Relaxed point defects in Y5AsS4 (Immm)

Each is one defect in a periodic cell, named by the atoms that it adds and removes. Nearby atoms may have rearranged, and its site needn't be the most stable one. Unless it was free, the lattice is the bulk crystal's, which may come from another functional.

One S vacancy (As5S19Y25), relaxed in r2SCAN:
49
Lattice="7.941 -5.5862 0 -1.9852 2.7931 -9.8388 11.9115 5.5862 0" pbc="T T T"
Y -1.972 2.798 -9.837
As 5.951 5.583 -9.83
S 0.002 2.794 -7.857
S 11.916 2.797 -7.853
Y 3.98 -0.001 -7.818
Y 7.934 -0.015 -7.822
Y 11.883 -0.002 -7.837
S 3.949 2.795 -7.833
S 7.934 2.793 -7.848
S 15.905 2.789 -7.835
Y 7.958 5.593 -7.825
Y 11.921 5.601 -7.823
Y 5.982 -2.793 -5.886
S 1.994 0.002 -5.873
S 5.951 0 -5.87
S 9.924 0.007 -5.877
S 13.887 -0.001 -5.87
Y 1.948 2.792 -5.871
Y 5.943 2.766 -5.893
Y 9.924 2.796 -5.899
Y 13.914 2.817 -5.893
S 9.933 5.582 -5.882
Y 7.939 0.009 -3.951
S 3.972 2.799 -3.97
S 7.937 2.785 -3.964
S 11.914 2.801 -3.97
S 15.883 2.786 -3.966
Y 3.97 0.001 -3.938
Y 11.88 0.001 -3.923
Y 15.91 -0.005 -3.948
Y 11.915 5.578 -3.947
Y 5.955 -2.792 -2.023
Y 9.93 -2.792 -2.022
S 1.987 -0.001 -1.992
S 5.95 -0.001 -1.989
S 9.915 0.005 -1.979
S 13.906 -0.001 -1.994
S 17.876 -0.004 -1.988
Y 5.945 2.776 -2.012
Y 9.928 2.793 -2.005
Y 13.905 2.811 -2.014
As 3.985 -2.796 -0.009
As 7.938 -2.793 -0.015
As 11.892 -2.789 -0.014
Y 3.957 0.001 -0.009
Y 7.936 -0.007 -0.012
Y 11.895 -0.001 -0.013
Y 15.907 0 -0.008
As 11.919 2.792 -0.002
